Relaxed structures from a DFT study of Ga on Si's site at the C core of the basal 90° Shockley partial in SiC (P63mc)

They can include metastable forms and reference structures, such as a clean host or a free molecule. Learned potentials proposed many of the starting structures, and made any amorphous part.

The defect in the dipole's cell (C448GaSi447, net moment 1 μB), relaxed in r2SCAN:
896
Lattice="19.5527 -20.1928 -1.5565 17.7566 20.1928 1.5522 0 0 12.3107" pbc="T T T"
C 8.889 -5.504 -0.064
C 17.572 -17.964 -0.013
Si 19.368 -17.341 -0.008
C 19.451 -15.448 -0.01
Si 15.94 -14.792 -0.011
Si 21.244 -14.824 -0.011
C 15.969 -12.904 -0.012
C 21.282 -12.921 -0.013
Si 14.207 -12.272 -0.012
Si 19.513 -12.287 -0.012
Si 24.854 -12.313 -0.02
C 14.204 -10.401 -0.013
C 19.52 -10.395 -0.011
C 24.864 -10.398 -0.014
Si 12.429 -9.787 -0.014
Si 17.743 -9.764 -0.011
Si 23.084 -9.758 -0.012
Si 28.433 -9.763 -0.016
C 12.412 -7.916 -0.019
C 17.721 -7.873 -0.01
C 23.076 -7.845 -0.009
C 28.441 -7.83 -0.009
Si 8.883 -7.35 -0.036
Si 14.171 -7.28 -0.012
Si 19.49 -7.241 -0.009
Si 24.858 -7.202 -0.009
Si 30.234 -7.209 -0.017
C 14.131 -5.406 -0.009
C 19.438 -5.351 -0.007
C 24.83 -5.286 -0.003
C 30.259 -5.287 -0.021
Si 10.644 -4.883 -0.02
Si 5.407 -4.812 -0.021
Si 15.875 -4.747 -0.006
Si 21.201 -4.708 -0.009
Si 32.08 -4.692 -0.011
Si 26.618 -4.625 0.029
C 10.653 -3.056 -0.01
C 5.485 -2.929 -0.018
C 15.778 -2.859 0.002
C 21.09 -2.812 -0.01
C 32.159 -2.783 -0.016
Si 13.991 -2.252 0.004
Si 3.787 -2.238 0.011
Si 19.267 -2.198 -0.005
Si 24.649 -2.124 0.012
Si 30.374 -2.115 -0.028
C 13.796 -0.374 0.031
C 19.064 -0.313 -0.002
C 36 -0.304 -0.004
C 26.566 -2.685 0.086
C 4.043 -0.348 0.072
Si 5.924 0.244 0.12
Si 12 0.234 0.086
Si 27.183 0.545 0.353
Si 9.409 0.207 1.197
C 8.07 -3.028 1.361
Si 25.071 0.537 1.418
C 8.97 2.095 1.409
C 20.223 -17.98 1.534
Si 22.036 -17.362 1.537
C 22.116 -15.465 1.529
C 16.803 -15.431 1.527
Si 23.921 -14.852 1.521
Si 18.584 -14.806 1.527
C 13.326 -12.882 1.528
C 18.622 -12.911 1.526
C 23.952 -12.939 1.521
Si 16.857 -12.279 1.526
Si 22.179 -12.296 1.525
C 11.549 -10.41 1.526
C 16.859 -10.397 1.527
C 22.19 -10.394 1.527
C 27.54 -10.408 1.522
Si 9.773 -9.805 1.523
Si 15.085 -9.774 1.527
Si 20.409 -9.762 1.528
Si 25.761 -9.758 1.524
C 9.765 -7.943 1.511
C 15.063 -7.893 1.525
C 20.391 -7.862 1.53
C 25.762 -7.832 1.529
Si 11.529 -7.322 1.525
Si 16.824 -7.255 1.529
Si 22.167 -7.228 1.53
Si 27.549 -7.193 1.534
C 6.256 -5.457 1.516
C 11.509 -5.465 1.529
C 16.774 -5.371 1.532
C 22.12 -5.331 1.531
C 27.556 -5.268 1.545
Si 8.03 -4.874 1.456
Si 13.241 -4.785 1.53
Si 18.527 -4.726 1.532
Si 23.892 -4.68 1.533
Si 29.382 -4.661 1.532
C 2.883 -2.872 1.542
C 13.168 -2.898 1.542
C 18.417 -2.833 1.535
C 23.78 -2.782 1.535
C 29.451 -2.759 1.533
Si 6.372 -2.357 1.525
Si 11.393 -2.311 1.528
Si 16.612 -2.216 1.542
Si 21.941 -2.178 1.533
Si 33.113 -2.177 1.528
C 21.703 -0.293 1.53
C 33.348 -0.281 1.505
Si 19.897 0.33 1.54
Si 35.158 0.339 1.527
Si 29.927 0.402 1.518
C 19.733 2.221 1.542
Si 10.772 2.747 1.513
Si 5.174 2.795 1.546
Si 21.47 2.868 1.54
Si 31.859 2.899 1.543
C 5.245 4.697 1.536
C 10.691 4.66 1.528
C 16.074 4.714 1.543
C 21.4 4.75 1.545
C 31.92 4.781 1.542
Si 7.061 5.303 1.504
Si 12.469 5.312 1.535
Si 17.839 5.356 1.543
Si 28.427 5.463 1.547
C 7.075 7.23 1.527
C 12.444 7.23 1.54
C 17.802 7.252 1.543
C 23.121 7.283 1.546
C 28.427 7.323 1.542
Si 10.653 7.857 1.538
Si 16.013 7.869 1.543
Si 21.342 7.889 1.544
Si 26.652 7.92 1.547
C 10.659 9.779 1.544
C 16.008 9.766 1.544
C 21.33 9.765 1.542
C 26.644 9.777 1.538
Si 14.229 10.403 1.544
Si 19.557 10.396 1.543
Si 24.867 10.385 1.539
C 14.251 12.312 1.547
C 19.571 12.287 1.544
C 24.866 12.251 1.535
Si 16.04 12.929 1.547
Si 21.347 12.899 1.542
C 16.094 14.825 1.549
C 21.387 14.78 1.543
Si 17.89 15.449 1.549
Si 27.657 -2.104 1.601
C 11.153 -0.434 1.599
C 1.336 -0.317 1.552
C 16.403 -0.332 1.56
Si 3.147 0.303 1.568
Si 14.576 0.288 1.584
C 3.341 2.194 1.554
C 14.41 2.18 1.561
C 30.082 2.29 1.556
C 24.918 2.383 1.551
Si 16.164 2.822 1.551
Si 26.665 2.998 1.598
C 26.667 4.848 1.571
Si 23.147 5.407 1.55
C 17.999 17.347 1.555
Si 16.252 17.993 1.553
C 28.153 -0.242 1.717
C 6.74 -0.523 1.757
C 8.275 -0.526 2.469
Si 8.807 -2.355 2.904
Si 8.882 -7.338 3.045
C 8.877 -5.481 3.019
Si 10.617 -4.831 3.05
Si 24.684 -2.126 3.044
C 24.415 -0.24 3.002
C 30.798 -0.25 3.017
Si 7.948 2.716 2.965
C 7.955 4.641 3.025
C 17.567 -17.964 3.066
Si 19.362 -17.339 3.069
C 19.448 -15.447 3.067
Si 15.95 -14.779 3.067
Si 21.241 -14.822 3.065
C 15.976 -12.897 3.067
C 21.28 -12.92 3.064
Si 14.209 -12.274 3.068
Si 19.511 -12.287 3.066
Si 24.856 -12.315 3.058
C 14.207 -10.404 3.066
C 19.519 -10.395 3.067
C 24.867 -10.4 3.063
Si 12.432 -9.792 3.064
Si 17.742 -9.765 3.067
Si 23.085 -9.759 3.066
Si 28.434 -9.764 3.064
C 12.418 -7.927 3.059
C 17.72 -7.874 3.068
C 23.076 -7.846 3.068
C 28.442 -7.831 3.073
Si 14.173 -7.281 3.063
Si 19.489 -7.242 3.069
Si 24.859 -7.204 3.068
Si 30.234 -7.209 3.075
C 14.134 -5.407 3.064
C 19.436 -5.352 3.071
C 24.832 -5.29 3.069
C 30.26 -5.288 3.084
Si 5.409 -4.817 3.064
Si 15.874 -4.745 3.071
Si 21.2 -4.71 3.07
Si 32.086 -4.699 3.074
Si 26.621 -4.627 3.074
C 5.493 -2.941 3.072
C 10.573 -2.942 3.058
C 15.773 -2.853 3.078
C 21.085 -2.816 3.071
C 32.176 -2.8 3.079
C 26.573 -2.689 3.075
Si 3.784 -2.247 3.08
Si 13.978 -2.245 3.085
Si 19.265 -2.2 3.075
Si 30.405 -2.12 3.07
C 13.704 -0.366 3.141
C 3.967 -0.35 3.11
C 19.058 -0.316 3.075
C 35.993 -0.302 3.076
Si 5.766 0.241 3.145
Si 0.5 0.322 3.094
Si 17.252 0.313 3.088
Si 22.552 0.363 3.05
Si 32.558 0.367 3.055
C 6.064 2.131 3.067
C 11.665 2.119 3.1
C 17.085 2.205 3.086
C 22.361 2.247 3.081
C 32.704 2.257 3.077
C 27.528 2.376 3.145
Si 13.457 2.778 3.09
Si 18.831 2.845 3.081
Si 24.072 2.934 3.101
Si 34.484 2.874 3.077
Si 29.279 3.003 3.09
C 13.38 4.681 3.08
C 18.747 4.731 3.081
C 24.034 4.801 3.099
C 29.3 4.851 3.082
Si 9.764 5.274 3.06
Si 15.157 5.333 3.082
Si 20.502 5.376 3.082
Si 25.783 5.449 3.105
Si 31.071 5.44 3.081
C 9.759 7.209 3.076
C 15.124 7.239 3.082
C 20.466 7.263 3.082
C 25.771 7.312 3.089
Si 7.979 7.858 3.069
Si 13.332 7.858 3.08
Si 18.683 7.879 3.082
Si 23.994 7.906 3.085
Si 29.311 7.923 3.081
C 13.333 9.769 3.083
C 18.673 9.766 3.082
C 23.984 9.77 3.079
Si 11.554 10.418 3.082
Si 16.898 10.398 3.083
Si 22.211 10.392 3.081
C 11.569 12.346 3.085
C 16.918 12.298 3.084
C 22.217 12.27 3.08
Si 13.366 12.95 3.085
Si 18.699 12.918 3.084
Si 23.99 12.87 3.073
C 18.751 14.808 3.087
C 13.409 14.853 3.086
Si 20.538 15.428 3.085
Si 15.221 15.466 3.087
C 15.322 17.367 3.089
Si 18.908 17.979 3.095
Si 11.818 0.221 3.188
Si 27.864 0.57 3.429
Si 8.341 0.215 4.292
C 8.055 -3.008 4.495
Si 29.98 0.543 4.487
C 8.794 2.081 4.502
C 20.221 -17.978 4.605
Si 22.031 -17.359 4.608
C 22.115 -15.463 4.602
C 16.802 -15.434 4.606
Si 23.92 -14.85 4.596
Si 18.584 -14.808 4.607
C 13.323 -12.888 4.606
C 18.621 -12.912 4.606
C 23.951 -12.938 4.596
Si 16.857 -12.279 4.606
Si 22.179 -12.296 4.602
C 11.55 -10.41 4.603
C 16.859 -10.397 4.606
C 22.19 -10.394 4.604
C 27.539 -10.41 4.599
Si 9.773 -9.806 4.598
Si 15.084 -9.772 4.605
Si 20.41 -9.761 4.605
Si 25.761 -9.758 4.603
C 9.766 -7.945 4.583
C 15.062 -7.891 4.604
C 20.393 -7.86 4.607
C 25.76 -7.831 4.607
Si 11.529 -7.321 4.589
Si 16.824 -7.255 4.606
Si 22.17 -7.225 4.607
Si 27.544 -7.184 4.612
C 6.256 -5.463 4.597
C 11.508 -5.46 4.582
C 16.773 -5.371 4.609
C 22.127 -5.325 4.608
C 27.533 -5.245 4.624
Si 8.02 -4.866 4.555
Si 13.248 -4.796 4.604
Si 18.526 -4.726 4.61
Si 23.903 -4.673 4.607
Si 29.337 -4.612 4.609
C 2.887 -2.865 4.621
C 13.183 -2.918 4.613
C 18.415 -2.834 4.613
C 23.814 -2.766 4.6
C 29.334 -2.632 4.605
Si 11.413 -2.364 4.626
Si 6.376 -2.297 4.608
Si 16.611 -2.216 4.617
Si 21.953 -2.176 4.604
Si 33.124 -2.177 4.609
C 1.352 -0.317 4.641
C 16.412 -0.331 4.625
C 21.707 -0.294 4.584
C 33.351 -0.282 4.606
Si 14.596 0.288 4.641
Si 19.897 0.33 4.605
Si 35.156 0.339 4.617
Si 25.119 0.393 4.595
C 3.361 2.189 4.634
C 14.406 2.18 4.625
C 19.732 2.22 4.618
C 24.962 2.286 4.63
C 30.136 2.388 4.621
Si 10.69 2.681 4.601
Si 5.203 2.781 4.627
Si 16.166 2.824 4.622
Si 21.467 2.868 4.618
Si 31.892 2.94 4.618
C 10.656 4.62 4.611
C 5.254 4.687 4.615
C 16.077 4.714 4.62
C 21.398 4.752 4.621
C 26.665 4.835 4.647
C 31.938 4.809 4.619
Si 7.067 5.29 4.587
Si 12.453 5.291 4.617
Si 17.841 5.357 4.62
Si 23.142 5.419 4.626
Si 28.427 5.452 4.63
C 7.079 7.221 4.604
C 12.437 7.216 4.618
C 17.802 7.252 4.621
C 23.118 7.291 4.624
C 28.427 7.317 4.622
Si 10.652 7.85 4.615
Si 16.013 7.869 4.62
Si 21.34 7.892 4.622
Si 26.652 7.918 4.625
C 10.658 9.774 4.619
C 16.008 9.766 4.621
C 21.328 9.767 4.62
C 26.644 9.775 4.615
Si 14.23 10.403 4.621
Si 19.557 10.397 4.621
Si 24.868 10.387 4.617
C 14.251 12.313 4.623
C 19.571 12.287 4.622
C 24.867 12.254 4.612
Si 16.04 12.93 4.623
Si 21.346 12.899 4.62
C 16.093 14.826 4.625
C 21.387 14.779 4.621
Si 17.89 15.451 4.626
C 17.998 17.35 4.633
Si 16.25 17.994 4.63
Si 27.385 -2.075 4.668
C 6.591 -0.403 4.688
Si 3.177 0.298 4.667
Si 26.668 2.979 4.671
C 11.025 -0.538 4.837
C 26.897 -0.235 4.78
C 9.481 -0.557 5.512
Si 8.974 -2.385 5.97
C 17.572 -17.964 6.142
Si 19.367 -17.341 6.146
C 19.451 -15.449 6.145
Si 15.94 -14.792 6.144
Si 21.244 -14.824 6.144
C 15.969 -12.904 6.144
C 21.282 -12.921 6.142
Si 14.207 -12.272 6.143
Si 19.513 -12.287 6.143
Si 24.854 -12.313 6.135
C 14.204 -10.401 6.143
C 19.52 -10.395 6.144
C 24.864 -10.398 6.141
Si 12.429 -9.787 6.141
Si 17.743 -9.764 6.144
Si 23.084 -9.758 6.143
Si 28.433 -9.763 6.139
C 12.412 -7.916 6.136
C 17.721 -7.873 6.145
C 23.076 -7.845 6.146
C 28.441 -7.83 6.146
Si 8.883 -7.351 6.12
Si 14.171 -7.28 6.143
Si 19.49 -7.241 6.146
Si 24.858 -7.202 6.147
Si 30.234 -7.209 6.138
C 8.889 -5.506 6.092
C 14.131 -5.406 6.147
C 19.438 -5.351 6.148
C 30.259 -5.287 6.134
Si 10.644 -4.887 6.136
Si 5.408 -4.811 6.134
Si 15.874 -4.746 6.149
Si 21.202 -4.708 6.147
Si 32.08 -4.692 6.144
C 10.651 -3.06 6.145
C 5.487 -2.927 6.136
C 21.09 -2.812 6.145
C 32.159 -2.784 6.139
Si 30.374 -2.115 6.127
C 24.256 -0.261 6.106
C 30.639 -0.219 6.081
Si 22.496 0.356 6.133
Si 32.5 0.374 6.127
C 11.691 2.121 6.132
Si 7.958 2.72 6.095
C 7.958 4.644 6.126
Si 9.764 5.277 6.149
Si 7.979 7.858 6.147
C 24.83 -5.287 6.152
Si 26.618 -4.625 6.184
C 15.776 -2.857 6.157
C 26.566 -2.685 6.242
Si 13.987 -2.251 6.16
Si 3.788 -2.238 6.166
Si 19.267 -2.198 6.15
Si 24.649 -2.124 6.167
C 13.788 -0.366 6.184
C 4.048 -0.346 6.226
C 19.065 -0.313 6.153
C 36 -0.304 6.15
Si 11.988 0.23 6.228
Si 0.494 0.324 6.167
Si 17.245 0.312 6.166
C 6.094 2.14 6.183
C 17.081 2.204 6.161
C 22.354 2.247 6.153
C 32.694 2.257 6.155
C 27.516 2.356 6.222
Si 13.468 2.791 6.155
Si 18.83 2.842 6.158
Si 24.068 2.937 6.153
Si 34.48 2.871 6.158
Si 29.27 2.955 6.175
C 13.385 4.688 6.157
C 18.746 4.73 6.16
C 24.032 4.803 6.159
C 29.294 4.822 6.167
Si 15.16 5.336 6.158
Si 20.502 5.375 6.16
Si 25.783 5.447 6.179
Si 31.064 5.43 6.16
C 9.759 7.211 6.151
C 15.126 7.24 6.158
C 20.466 7.262 6.16
C 25.771 7.311 6.166
Si 13.333 7.857 6.157
Si 18.683 7.879 6.16
Si 23.994 7.906 6.162
Si 29.311 7.924 6.159
C 13.335 9.767 6.158
C 18.673 9.766 6.16
C 23.984 9.77 6.157
Si 11.556 10.413 6.158
Si 16.898 10.398 6.16
Si 22.211 10.391 6.158
C 11.574 12.335 6.162
C 16.918 12.299 6.162
C 22.217 12.27 6.158
Si 13.369 12.947 6.163
Si 18.699 12.919 6.161
Si 23.991 12.867 6.152
C 13.415 14.85 6.167
C 18.751 14.809 6.164
Si 20.538 15.431 6.163
Si 15.223 15.465 6.166
C 15.329 17.365 6.169
Si 18.91 17.98 6.175
Si 5.931 0.244 6.278
Si 27.183 0.545 6.508
Si 9.405 0.204 7.364
C 8.069 -3.03 7.517
Si 8.029 -4.875 7.612
Si 25.071 0.537 7.573
C 8.969 2.093 7.572
C 20.223 -17.98 7.688
Si 22.036 -17.363 7.69
C 22.116 -15.466 7.684
C 16.804 -15.432 7.682
Si 23.921 -14.853 7.677
Si 18.585 -14.807 7.682
C 13.326 -12.882 7.683
C 18.622 -12.912 7.682
C 23.952 -12.939 7.676
Si 16.857 -12.279 7.682
Si 22.18 -12.297 7.681
C 11.549 -10.41 7.681
C 16.86 -10.397 7.682
C 22.19 -10.394 7.682
C 27.537 -10.403 7.677
Si 9.773 -9.805 7.678
Si 15.085 -9.774 7.682
Si 20.409 -9.762 7.683
Si 25.76 -9.756 7.68
C 9.765 -7.943 7.666
C 15.063 -7.893 7.681
C 20.391 -7.862 7.685
C 25.761 -7.831 7.685
Si 11.529 -7.322 7.681
Si 16.824 -7.255 7.684
Si 22.167 -7.228 7.685
Si 27.548 -7.192 7.689
C 6.255 -5.457 7.67
C 11.509 -5.464 7.685
C 16.774 -5.371 7.687
C 22.12 -5.331 7.687
C 27.556 -5.268 7.701
Si 13.241 -4.784 7.685
Si 18.527 -4.726 7.687
Si 23.892 -4.68 7.688
Si 29.382 -4.661 7.688
C 2.883 -2.872 7.696
C 13.168 -2.898 7.697
C 18.417 -2.833 7.69
C 23.78 -2.782 7.69
C 29.451 -2.759 7.688
Si 6.371 -2.358 7.681
Si 11.393 -2.31 7.681
Si 16.611 -2.215 7.697
Si 21.94 -2.178 7.688
Si 33.113 -2.177 7.683
C 11.153 -0.433 7.744
C 1.335 -0.317 7.705
C 16.402 -0.332 7.713
C 21.703 -0.294 7.685
C 33.348 -0.281 7.66
Si 3.146 0.303 7.721
Si 14.575 0.289 7.739
Si 19.897 0.33 7.695
Si 35.158 0.338 7.682
Si 29.927 0.402 7.674
C 3.338 2.194 7.701
C 14.406 2.18 7.699
C 19.732 2.221 7.698
C 30.082 2.29 7.711
C 24.918 2.383 7.707
Si 10.771 2.747 7.679
Si 5.169 2.795 7.694
Si 16.162 2.822 7.698
Si 21.47 2.868 7.696
Si 31.859 2.899 7.698
C 5.244 4.698 7.689
C 10.69 4.659 7.689
C 16.074 4.714 7.698
C 21.4 4.75 7.7
C 26.667 4.848 7.727
C 31.92 4.781 7.698
Si 7.06 5.304 7.667
Si 12.469 5.312 7.7
Si 17.839 5.356 7.698
Si 23.147 5.407 7.705
Si 28.427 5.463 7.702
C 7.075 7.231 7.681
C 12.444 7.23 7.697
C 17.801 7.252 7.698
C 23.121 7.283 7.702
C 28.427 7.323 7.697
Si 10.653 7.857 7.692
Si 16.013 7.869 7.699
Si 21.342 7.889 7.699
Si 26.652 7.92 7.702
C 10.659 9.779 7.695
C 16.008 9.766 7.699
C 21.33 9.765 7.697
C 26.644 9.777 7.693
Si 14.229 10.403 7.698
Si 19.557 10.396 7.699
Si 24.867 10.385 7.695
C 14.251 12.312 7.701
C 19.571 12.287 7.7
C 24.866 12.25 7.69
Si 16.04 12.929 7.701
Si 21.347 12.899 7.697
C 16.094 14.825 7.704
C 21.388 14.78 7.698
Si 17.89 15.449 7.704
C 17.999 17.347 7.71
Si 16.252 17.993 7.707
Si 27.657 -2.104 7.756
Si 26.665 2.998 7.753
C 6.738 -0.525 7.912
C 28.153 -0.242 7.872
C 8.27 -0.531 8.629
Si 8.805 -2.353 9.061
Si 7.919 2.71 9.131
C 17.568 -17.964 9.221
Si 19.364 -17.34 9.225
C 19.449 -15.448 9.222
Si 15.95 -14.779 9.222
Si 21.242 -14.823 9.221
C 15.976 -12.897 9.222
C 21.281 -12.92 9.219
Si 14.209 -12.274 9.223
Si 19.512 -12.287 9.221
Si 24.858 -12.314 9.213
C 14.207 -10.404 9.222
C 19.52 -10.396 9.222
C 24.866 -10.398 9.219
Si 12.432 -9.792 9.219
Si 17.742 -9.766 9.222
Si 23.085 -9.758 9.221
Si 28.433 -9.762 9.219
C 12.418 -7.926 9.214
C 17.72 -7.874 9.223
C 23.076 -7.845 9.223
C 28.441 -7.828 9.229
Si 8.883 -7.337 9.2
Si 14.173 -7.281 9.218
Si 19.489 -7.242 9.224
Si 24.858 -7.202 9.223
Si 30.234 -7.209 9.231
C 8.878 -5.48 9.175
C 14.134 -5.407 9.22
C 19.436 -5.352 9.226
C 24.832 -5.289 9.224
C 30.261 -5.288 9.239
Si 5.408 -4.818 9.219
Si 10.617 -4.827 9.206
Si 15.874 -4.745 9.226
Si 21.2 -4.71 9.226
Si 32.086 -4.699 9.23
Si 26.621 -4.627 9.229
C 5.49 -2.944 9.226
C 10.573 -2.937 9.213
C 15.775 -2.855 9.233
C 21.085 -2.816 9.226
C 32.176 -2.8 9.234
C 26.573 -2.689 9.23
Si 3.781 -2.248 9.235
Si 13.981 -2.246 9.241
Si 19.265 -2.2 9.23
Si 24.683 -2.126 9.2
Si 30.406 -2.12 9.226
C 19.057 -0.315 9.229
C 35.993 -0.302 9.231
C 24.414 -0.24 9.158
C 30.798 -0.25 9.172
Si 0.5 0.322 9.249
Si 17.25 0.313 9.242
Si 22.552 0.362 9.206
Si 32.558 0.367 9.211
C 6.036 2.13 9.21
C 11.723 2.09 9.162
C 17.079 2.205 9.238
C 22.36 2.247 9.236
C 32.705 2.257 9.232
Si 13.453 2.775 9.236
Si 18.827 2.844 9.235
Si 34.484 2.874 9.232
Si 29.279 3.003 9.245
C 7.954 4.643 9.182
C 13.381 4.684 9.237
C 18.746 4.731 9.236
C 29.3 4.851 9.237
Si 9.766 5.291 9.23
Si 15.153 5.333 9.238
Si 20.501 5.375 9.238
Si 31.071 5.44 9.236
C 9.753 7.227 9.221
C 15.126 7.241 9.237
C 20.466 7.263 9.238
C 25.771 7.312 9.245
Si 7.979 7.865 9.223
Si 13.335 7.864 9.238
Si 18.683 7.878 9.237
Si 23.994 7.906 9.24
Si 29.311 7.923 9.237
C 13.334 9.774 9.236
C 18.673 9.766 9.237
C 23.984 9.77 9.235
Si 11.553 10.418 9.236
Si 16.898 10.399 9.238
Si 22.211 10.392 9.236
C 11.568 12.346 9.24
C 16.918 12.298 9.239
C 22.216 12.27 9.235
Si 13.366 12.95 9.239
Si 18.699 12.918 9.239
Si 23.99 12.87 9.228
C 18.751 14.808 9.242
C 13.409 14.853 9.241
Si 20.538 15.427 9.239
Si 15.221 15.466 9.242
C 15.323 17.367 9.244
Si 18.908 17.979 9.249
C 3.961 -0.352 9.263
C 13.712 -0.372 9.293
Si 5.757 0.24 9.299
Si 11.832 0.233 9.329
C 27.528 2.376 9.3
Si 24.072 2.934 9.257
C 24.034 4.801 9.254
Si 25.783 5.449 9.26
Si 27.865 0.57 9.584
Si 8.316 0.215 10.456
Si 29.98 0.543 10.642
C 9.766 -7.945 10.739
Si 11.528 -7.319 10.744
C 11.508 -5.459 10.737
Si 8.02 -4.865 10.711
C 8.053 -3.007 10.651
C 21.706 -0.294 10.739
C 8.674 2.045 10.658
Si 7.069 5.29 10.743
C 20.222 -17.978 10.763
Si 22.033 -17.36 10.766
C 22.115 -15.464 10.759
C 16.802 -15.434 10.761
Si 23.921 -14.852 10.751
Si 18.584 -14.808 10.762
C 13.323 -12.888 10.762
C 18.622 -12.913 10.761
C 23.952 -12.938 10.752
Si 16.857 -12.279 10.762
Si 22.18 -12.297 10.757
C 11.55 -10.41 10.758
C 16.859 -10.397 10.762
C 22.19 -10.394 10.76
C 27.536 -10.404 10.755
Si 9.773 -9.805 10.753
Si 15.085 -9.772 10.76
Si 20.41 -9.761 10.761
Si 25.76 -9.755 10.758
C 15.063 -7.89 10.759
C 20.393 -7.86 10.762
C 25.759 -7.829 10.763
Si 16.824 -7.255 10.762
Si 22.17 -7.225 10.762
Si 27.543 -7.183 10.768
C 6.256 -5.463 10.752
C 16.773 -5.372 10.765
C 22.127 -5.325 10.764
C 27.533 -5.244 10.779
Si 13.247 -4.794 10.759
Si 18.526 -4.726 10.765
Si 23.903 -4.673 10.762
Si 29.338 -4.612 10.764
C 2.886 -2.867 10.776
C 13.184 -2.918 10.769
C 18.415 -2.834 10.769
C 23.814 -2.766 10.755
C 29.334 -2.632 10.761
Si 11.416 -2.353 10.782
Si 6.37 -2.301 10.764
Si 16.612 -2.216 10.773
Si 21.952 -2.176 10.759
Si 33.124 -2.177 10.765
Si 27.385 -2.075 10.823
C 6.574 -0.415 10.842
C 1.35 -0.318 10.797
C 16.413 -0.332 10.78
C 33.351 -0.282 10.762
Si 3.174 0.297 10.822
Si 14.595 0.288 10.797
Si 19.895 0.33 10.76
Si 35.156 0.339 10.772
Si 25.118 0.393 10.75
C 3.355 2.187 10.79
C 14.405 2.179 10.78
C 19.728 2.22 10.773
C 24.961 2.286 10.786
C 30.136 2.388 10.776
Ga 10.662 2.675 10.765
Si 5.195 2.779 10.782
Si 16.16 2.823 10.777
Si 21.464 2.868 10.773
Si 31.892 2.94 10.774
Si 26.668 2.979 10.827
C 5.253 4.687 10.77
C 10.657 4.733 10.765
C 16.076 4.715 10.775
C 21.398 4.751 10.776
C 26.665 4.835 10.802
C 31.938 4.809 10.774
Si 12.442 5.307 10.771
Si 17.839 5.356 10.775
Si 23.141 5.419 10.782
Si 28.427 5.452 10.785
C 7.08 7.225 10.759
C 12.447 7.234 10.773
C 17.802 7.252 10.776
C 23.117 7.29 10.779
C 28.427 7.317 10.778
Si 10.653 7.852 10.77
Si 16.013 7.869 10.775
Si 21.339 7.892 10.777
Si 26.652 7.918 10.781
C 10.658 9.778 10.774
C 16.008 9.767 10.776
C 21.328 9.767 10.775
C 26.644 9.775 10.771
Si 14.229 10.405 10.776
Si 19.556 10.397 10.776
Si 24.868 10.387 10.772
C 14.251 12.314 10.778
C 19.57 12.287 10.777
C 24.867 12.255 10.767
Si 16.04 12.93 10.778
Si 21.345 12.898 10.775
C 16.093 14.826 10.781
C 21.386 14.778 10.776
Si 17.89 15.451 10.781
C 17.998 17.349 10.787
Si 16.25 17.994 10.785
C 26.897 -0.235 10.936
C 11.034 -0.527 10.994
C 9.482 -0.553 11.665
Si 8.976 -2.38 12.123
C 30.639 -0.219 12.237
Si 7.941 2.712 12.237
C 24.256 -0.261 12.261
Si 0.494 0.323 12.324
Si 17.244 0.312 12.322
Si 22.496 0.356 12.289
Si 32.5 0.374 12.282
C 6.075 2.139 12.347
C 17.077 2.204 12.319
C 22.353 2.247 12.308
C 32.694 2.257 12.311
Si 13.47 2.787 12.322
Si 18.827 2.842 12.315
Si 24.068 2.937 12.308
Si 34.481 2.871 12.313
Si 29.27 2.955 12.331
C 7.958 4.645 12.28
C 13.386 4.69 12.31
C 18.746 4.729 12.315
C 24.032 4.802 12.314
C 29.294 4.822 12.323
Si 9.767 5.295 12.291
Si 15.157 5.336 12.312
Si 20.501 5.374 12.316
Si 25.783 5.447 12.334
Si 31.064 5.43 12.315
C 9.753 7.23 12.317
C 15.127 7.242 12.314
C 20.466 7.262 12.316
C 25.771 7.31 12.321
Si 7.979 7.865 12.304
Si 13.336 7.863 12.31
Si 18.683 7.878 12.315
Si 23.994 7.906 12.317
Si 29.311 7.924 12.314
C 13.336 9.771 12.315
C 18.673 9.766 12.315
C 23.984 9.77 12.312
Si 11.555 10.414 12.314
Si 16.897 10.399 12.316
Si 22.211 10.391 12.313
C 11.574 12.335 12.318
C 16.918 12.299 12.317
C 22.217 12.269 12.313
Si 13.369 12.947 12.319
Si 18.699 12.918 12.317
Si 23.991 12.867 12.308
C 13.415 14.85 12.322
C 18.751 14.809 12.319
Si 20.538 15.43 12.318
Si 15.224 15.465 12.321
C 15.329 17.365 12.325
Si 18.91 17.979 12.33
C 11.756 2.09 12.384
C 27.516 2.356 12.377
